Relaxed structures from a DFT study of Cu divacancy in Cu (Fm-3m)

They can include metastable forms and reference structures, such as a clean host or a free molecule. Learned potentials proposed many of the starting structures, and made any amorphous part.

A periodic cell (Cu106), relaxed in r2SCAN:
106
Lattice="-10.727 0 0 0 0 -10.727 0 -10.727 0" pbc="T T T"
Cu -7.158 -10.719 -10.722
Cu -3.562 -10.714 -10.715
Cu -0.005 -10.699 -10.699
Cu -8.966 -8.933 -10.699
Cu -5.357 -8.933 -10.72
Cu -1.77 -8.922 -10.681
Cu -7.157 -7.157 -10.72
Cu -3.547 -7.159 -10.699
Cu -0.017 -7.169 -10.681
Cu -8.952 -5.377 -10.715
Cu -5.355 -5.372 -10.721
Cu -1.781 -5.392 -10.699
Cu -7.154 -3.579 -10.725
Cu -3.566 -3.583 -10.721
Cu -0.005 -3.582 -10.719
Cu -8.947 -1.781 -10.721
Cu -5.36 -1.785 -10.725
Cu -1.781 -1.782 -10.719
Cu -8.959 -10.707 -8.94
Cu -5.364 -10.725 -8.94
Cu -1.774 -10.707 -8.94
Cu -7.162 -8.937 -8.94
Cu -3.555 -8.925 -8.94
Cu -8.959 -7.166 -8.94
Cu -5.352 -7.154 -8.94
Cu -7.149 -5.366 -8.94
Cu -3.555 -5.384 -8.94
Cu -0.013 -5.384 -8.94
Cu -8.941 -3.575 -8.94
Cu -5.361 -3.577 -8.94
Cu -1.785 -3.588 -8.94
Cu -7.152 -1.787 -8.94
Cu -3.572 -1.789 -8.94
Cu -0.002 -1.777 -8.94
Cu -7.158 -10.719 -7.158
Cu -3.562 -10.714 -7.165
Cu -0.006 -10.699 -7.182
Cu -8.966 -8.933 -7.181
Cu -5.357 -8.934 -7.161
Cu -1.77 -8.921 -7.199
Cu -7.156 -7.157 -7.16
Cu -3.547 -7.158 -7.181
Cu -0.017 -7.169 -7.199
Cu -8.952 -5.377 -7.165
Cu -5.355 -5.372 -7.159
Cu -1.781 -5.392 -7.181
Cu -7.154 -3.579 -7.154
Cu -3.566 -3.583 -7.159
Cu -0.005 -3.582 -7.161
Cu -8.948 -1.78 -7.158
Cu -5.36 -1.785 -7.155
Cu -1.782 -1.783 -7.161
Cu -8.949 -10.716 -5.376
Cu -5.358 -10.721 -5.37
Cu -1.78 -10.718 -5.378
Cu -7.153 -8.937 -5.369
Cu -3.566 -8.932 -5.378
Cu -0.006 -8.932 -5.391
Cu -8.948 -7.159 -5.378
Cu -5.36 -7.154 -5.369
Cu -1.781 -7.159 -5.391
Cu -7.155 -5.37 -5.37
Cu -3.565 -5.374 -5.376
Cu -0.007 -5.373 -5.378
Cu -8.945 -3.581 -5.37
Cu -5.359 -3.58 -5.368
Cu -1.785 -3.579 -5.369
Cu -7.155 -1.784 -5.368
Cu -3.569 -1.784 -5.37
Cu -0.002 -1.785 -5.369
Cu -7.155 -10.722 -3.577
Cu -3.566 -10.719 -3.577
Cu -0.003 -10.716 -3.577
Cu -8.95 -8.935 -3.577
Cu -5.358 -8.936 -3.577
Cu -1.782 -8.934 -3.577
Cu -7.156 -7.154 -3.576
Cu -3.564 -7.155 -3.576
Cu -0.005 -7.157 -3.577
Cu -8.947 -5.372 -3.576
Cu -5.358 -5.369 -3.576
Cu -1.784 -5.374 -3.576
Cu -7.153 -3.578 -3.577
Cu -3.57 -3.58 -3.576
Cu -0.003 -3.581 -3.577
Cu -8.944 -1.783 -3.577
Cu -5.36 -1.786 -3.577
Cu -1.784 -1.783 -3.577
Cu -8.949 -10.717 -1.777
Cu -5.359 -10.721 -1.783
Cu -1.78 -10.718 -1.775
Cu -7.153 -8.937 -1.784
Cu -3.565 -8.932 -1.776
Cu -0.006 -8.932 -1.762
Cu -8.948 -7.159 -1.776
Cu -5.36 -7.154 -1.784
Cu -1.781 -7.159 -1.763
Cu -7.155 -5.37 -1.783
Cu -3.565 -5.374 -1.777
Cu -0.007 -5.373 -1.776
Cu -8.945 -3.58 -1.783
Cu -5.359 -3.58 -1.785
Cu -1.785 -3.579 -1.784
Cu -7.155 -1.784 -1.786
Cu -3.568 -1.783 -1.783
Cu -0.001 -1.785 -1.784

A periodic cell (Cu106), relaxed in r2SCAN:
106
Lattice="-10.727 0 0 0 0 -10.727 0 -10.727 0" pbc="T T T"
Cu -7.149 -10.724 -10.723
Cu -3.572 -10.726 -10.723
Cu -0.003 -10.724 -10.712
Cu -8.944 -8.943 -10.716
Cu -5.357 -8.936 -10.716
Cu -1.787 -8.94 -10.71
Cu -7.152 -7.155 -10.723
Cu -3.571 -7.156 -10.712
Cu -0.002 -7.154 -10.723
Cu -8.941 -5.367 -10.722
Cu -5.356 -5.37 -10.719
Cu -1.791 -5.371 -10.716
Cu -7.151 -3.577 -10.721
Cu -3.571 -3.575 -10.723
Cu -0.003 -3.578 -10.723
Cu -8.945 -1.782 -10.718
Cu -5.361 -1.786 -10.721
Cu -1.783 -1.783 -10.716
Cu -8.959 -10.723 -8.918
Cu -5.357 -10.72 -8.93
Cu -1.773 -10.72 -8.913
Cu -0.007 -8.954 -8.913
Cu -7.15 -8.939 -8.928
Cu -3.568 -8.926 -8.913
Cu -8.943 -7.16 -8.929
Cu -5.343 -7.155 -8.918
Cu -1.802 -7.16 -8.913
Cu -7.146 -5.37 -8.933
Cu -3.572 -5.385 -8.918
Cu -0.007 -5.37 -8.93
Cu -8.945 -3.572 -8.932
Cu -5.357 -3.581 -8.932
Cu -1.787 -3.576 -8.929
Cu -7.155 -1.783 -8.932
Cu -3.567 -1.783 -8.93
Cu -0.002 -1.768 -8.918
Cu -3.564 -10.717 -7.153
Cu -8.956 -8.955 -7.152
Cu -5.344 -8.925 -7.153
Cu -1.787 -8.941 -7.153
Cu -7.139 -7.153 -7.152
Cu -0.011 -7.164 -7.153
Cu -8.942 -5.368 -7.152
Cu -5.342 -5.386 -7.153
Cu -1.802 -5.383 -7.153
Cu -7.151 -3.577 -7.152
Cu -3.574 -3.588 -7.153
Cu 0 -3.565 -7.152
Cu -8.959 -1.768 -7.152
Cu -5.359 -1.785 -7.152
Cu -1.772 -1.771 -7.153
Cu -7.162 0.001 -7.152
Cu -8.959 -10.724 -5.387
Cu -5.357 -10.72 -5.375
Cu -1.773 -10.721 -5.391
Cu -0.008 -8.954 -5.392
Cu -7.15 -8.94 -5.376
Cu -3.567 -8.927 -5.392
Cu -8.944 -7.161 -5.375
Cu -5.342 -7.156 -5.387
Cu -1.803 -7.16 -5.393
Cu -7.146 -5.37 -5.373
Cu -3.572 -5.385 -5.387
Cu -0.007 -5.37 -5.375
Cu -8.944 -3.572 -5.373
Cu -5.357 -3.581 -5.373
Cu -1.787 -3.577 -5.376
Cu -7.155 -1.782 -5.373
Cu -3.567 -1.784 -5.375
Cu -0.003 -1.769 -5.387
Cu -7.149 -10.724 -3.582
Cu -3.572 -10.726 -3.581
Cu -0.004 -10.724 -3.593
Cu -8.945 -8.944 -3.589
Cu -5.356 -8.936 -3.589
Cu -1.788 -8.94 -3.594
Cu -7.152 -7.156 -3.582
Cu -3.571 -7.156 -3.593
Cu -0.003 -7.155 -3.582
Cu -8.941 -5.367 -3.584
Cu -5.357 -5.371 -3.587
Cu -1.791 -5.37 -3.589
Cu -7.151 -3.577 -3.584
Cu -3.572 -3.575 -3.582
Cu -0.003 -3.578 -3.583
Cu -8.945 -1.782 -3.587
Cu -5.361 -1.786 -3.584
Cu -1.783 -1.783 -3.589
Cu -8.943 -10.726 -1.789
Cu -5.36 -10.723 -1.789
Cu -1.786 -10.724 -1.789
Cu -7.151 -8.94 -1.789
Cu -3.57 -8.938 -1.788
Cu -0.004 -8.941 -1.789
Cu -8.942 -7.156 -1.79
Cu -5.358 -7.154 -1.789
Cu -1.789 -7.156 -1.788
Cu -7.149 -5.367 -1.789
Cu -3.573 -5.369 -1.789
Cu -0.004 -5.367 -1.789
Cu -8.941 -3.575 -1.79
Cu -5.36 -3.578 -1.789
Cu -1.788 -3.576 -1.789
Cu -7.153 -1.786 -1.789
Cu -3.571 -1.786 -1.789
Cu -0.001 -1.784 -1.789

A periodic cell (Cu106), relaxed in r2SCAN:
106
Lattice="-10.727 0 0 0 0 -10.727 0 -10.727 0" pbc="T T T"
Cu -7.154 -10.719 -10.719
Cu -3.567 -10.718 -10.718
Cu -0.002 -10.704 -10.705
Cu -8.955 -8.938 -10.707
Cu -5.357 -8.933 -10.715
Cu -1.773 -8.934 -10.697
Cu -7.157 -7.158 -10.722
Cu -3.567 -7.159 -10.711
Cu -0.002 -7.173 -10.703
Cu -8.945 -5.375 -10.718
Cu -5.357 -5.375 -10.718
Cu -1.788 -5.379 -10.714
Cu -7.151 -3.58 -10.723
Cu -3.571 -3.58 -10.723
Cu -0.004 -3.58 -10.72
Cu -8.945 -1.781 -10.721
Cu -5.36 -1.785 -10.721
Cu -1.784 -1.78 -10.718
Cu -8.956 -10.706 -8.938
Cu -5.357 -10.715 -8.933
Cu -1.773 -10.697 -8.934
Cu -7.155 -8.935 -8.935
Cu -3.564 -8.916 -8.917
Cu -8.956 -7.172 -8.936
Cu -5.346 -7.155 -8.92
Cu -1.788 -7.172 -8.921
Cu -7.145 -5.371 -8.935
Cu -3.574 -5.39 -8.92
Cu -0.008 -5.382 -8.934
Cu -8.944 -3.58 -8.938
Cu -5.356 -3.586 -8.935
Cu -1.79 -3.585 -8.934
Cu -7.148 -1.788 -8.938
Cu -3.573 -1.787 -8.936
Cu -0.004 -1.776 -8.938
Cu -7.157 -10.721 -7.159
Cu -3.568 -10.711 -7.159
Cu -0.002 -10.703 -7.173
Cu -8.956 -8.937 -7.172
Cu -5.345 -8.92 -7.156
Cu -1.788 -8.92 -7.172
Cu -7.146 -7.158 -7.157
Cu -0.012 -7.176 -7.176
Cu -8.945 -5.378 -7.159
Cu -5.346 -5.387 -7.155
Cu -1.803 -5.396 -7.159
Cu -7.154 -3.578 -7.155
Cu -3.572 -3.59 -7.155
Cu -0.003 -3.579 -7.157
Cu -8.946 -1.78 -7.158
Cu -5.359 -1.786 -7.155
Cu -1.786 -1.78 -7.159
Cu -8.945 -10.718 -5.375
Cu -5.357 -10.718 -5.375
Cu -1.788 -10.713 -5.379
Cu -7.145 -8.935 -5.371
Cu -3.573 -8.92 -5.389
Cu -0.008 -8.934 -5.382
Cu -8.945 -7.159 -5.378
Cu -5.346 -7.154 -5.386
Cu -1.803 -7.159 -5.396
Cu -7.148 -5.373 -5.374
Cu -3.573 -5.388 -5.387
Cu -0.008 -5.374 -5.375
Cu -8.943 -3.58 -5.371
Cu -5.358 -3.585 -5.372
Cu -1.791 -3.586 -5.375
Cu -7.151 -1.785 -5.371
Cu -3.571 -1.786 -5.373
Cu -0.005 -1.786 -5.37
Cu -7.151 -10.722 -3.58
Cu -3.571 -10.723 -3.58
Cu -0.004 -10.719 -3.58
Cu -8.943 -8.937 -3.58
Cu -5.356 -8.935 -3.586
Cu -1.79 -8.934 -3.586
Cu -7.154 -7.155 -3.578
Cu -3.572 -7.155 -3.59
Cu -0.003 -7.157 -3.579
Cu -8.943 -5.371 -3.581
Cu -5.358 -5.372 -3.585
Cu -1.791 -5.375 -3.586
Cu -7.149 -3.58 -3.58
Cu -3.573 -3.578 -3.579
Cu -0.004 -3.581 -3.581
Cu -8.942 -1.785 -3.579
Cu -5.36 -1.787 -3.581
Cu -1.788 -1.785 -3.58
Cu -8.945 -10.72 -1.781
Cu -5.36 -10.722 -1.785
Cu -1.785 -10.717 -1.78
Cu -7.148 -8.938 -1.788
Cu -3.573 -8.936 -1.787
Cu -0.004 -8.938 -1.776
Cu -8.946 -7.158 -1.78
Cu -5.359 -7.155 -1.786
Cu -1.786 -7.159 -1.781
Cu -7.151 -5.37 -1.786
Cu -3.571 -5.373 -1.786
Cu -0.004 -5.37 -1.786
Cu -8.942 -3.578 -1.786
Cu -5.36 -3.58 -1.787
Cu -1.788 -3.58 -1.785
Cu -7.153 -1.785 -1.785
Cu -3.571 -1.784 -1.784
Cu -0.002 -1.787 -1.787

A periodic cell (Cu106), relaxed in r2SCAN:
106
Lattice="-10.727 0 0 0 0 -10.727 0 -10.727 0" pbc="T T T"
Cu -7.149 -10.717 -10.717
Cu -3.565 -10.696 -10.696
Cu -0.006 -10.696 -10.696
Cu -8.954 -8.94 -10.706
Cu -5.345 -8.94 -10.706
Cu -1.786 -8.94 -10.687
Cu -7.149 -7.163 -10.717
Cu -3.565 -7.185 -10.696
Cu -0.007 -7.184 -10.697
Cu -8.944 -5.376 -10.72
Cu -5.355 -5.376 -10.72
Cu -1.786 -5.382 -10.716
Cu -7.149 -3.576 -10.723
Cu -3.569 -3.576 -10.721
Cu -0.003 -3.576 -10.721
Cu -8.944 -1.776 -10.719
Cu -5.354 -1.776 -10.72
Cu -1.785 -1.77 -10.716
Cu -8.954 -10.705 -8.94
Cu -5.344 -10.705 -8.94
Cu -1.786 -10.686 -8.94
Cu -7.15 -8.94 -8.94
Cu -8.955 -7.175 -8.941
Cu -5.345 -7.174 -8.94
Cu -1.786 -7.193 -8.941
Cu -7.15 -5.367 -8.94
Cu -3.572 -5.38 -8.941
Cu -0.001 -5.379 -8.941
Cu -8.942 -3.576 -8.94
Cu -5.357 -3.576 -8.94
Cu -1.786 -3.576 -8.94
Cu -7.149 -1.786 -8.94
Cu -3.572 -1.773 -8.94
Cu 0 -1.773 -8.94
Cu -7.149 -10.716 -7.163
Cu -3.566 -10.696 -7.184
Cu -0.006 -10.695 -7.185
Cu -8.954 -8.939 -7.174
Cu -5.344 -8.94 -7.174
Cu -1.787 -8.94 -7.194
Cu -7.149 -7.163 -7.163
Cu -3.566 -7.184 -7.184
Cu -0.007 -7.184 -7.185
Cu -8.945 -5.377 -7.161
Cu -5.354 -5.376 -7.161
Cu -1.787 -5.383 -7.165
Cu -7.15 -3.577 -7.157
Cu -3.569 -3.576 -7.16
Cu -0.003 -3.577 -7.16
Cu -8.944 -1.776 -7.161
Cu -5.355 -1.777 -7.16
Cu -1.786 -1.77 -7.165
Cu -8.944 -10.719 -5.377
Cu -5.355 -10.72 -5.377
Cu -1.786 -10.715 -5.384
Cu -7.149 -8.94 -5.366
Cu -3.572 -8.94 -5.38
Cu 0 -8.94 -5.38
Cu -8.944 -7.16 -5.376
Cu -5.355 -7.159 -5.377
Cu -1.786 -7.164 -5.383
Cu -7.149 -5.371 -5.371
Cu -3.569 -5.371 -5.372
Cu -0.003 -5.371 -5.372
Cu -8.941 -3.577 -5.371
Cu -5.358 -3.576 -5.37
Cu -1.786 -3.576 -5.373
Cu -7.15 -1.782 -5.372
Cu -3.569 -1.782 -5.372
Cu -0.002 -1.782 -5.372
Cu -7.149 -10.724 -3.576
Cu -3.569 -10.721 -3.577
Cu -0.002 -10.721 -3.577
Cu -8.942 -8.94 -3.577
Cu -5.357 -8.94 -3.577
Cu -1.786 -8.94 -3.577
Cu -7.149 -7.156 -3.577
Cu -3.569 -7.159 -3.577
Cu -0.003 -7.159 -3.577
Cu -8.941 -5.369 -3.577
Cu -5.358 -5.369 -3.576
Cu -1.787 -5.371 -3.577
Cu -7.15 -3.576 -3.577
Cu -3.571 -3.576 -3.576
Cu -0.001 -3.576 -3.577
Cu -8.941 -1.784 -3.577
Cu -5.358 -1.783 -3.577
Cu -1.786 -1.78 -3.577
Cu -8.944 -10.72 -1.777
Cu -5.354 -10.719 -1.777
Cu -1.786 -10.715 -1.771
Cu -7.149 -8.94 -1.787
Cu -3.572 -8.94 -1.774
Cu 0 -8.94 -1.774
Cu -8.944 -7.16 -1.777
Cu -5.355 -7.16 -1.777
Cu -1.786 -7.165 -1.771
Cu -7.15 -5.371 -1.782
Cu -3.569 -5.371 -1.782
Cu -0.003 -5.371 -1.782
Cu -8.941 -3.576 -1.783
Cu -5.358 -3.576 -1.784
Cu -1.786 -3.575 -1.781
Cu -7.149 -1.782 -1.782
Cu -3.569 -1.781 -1.782
Cu -0.002 -1.781 -1.782
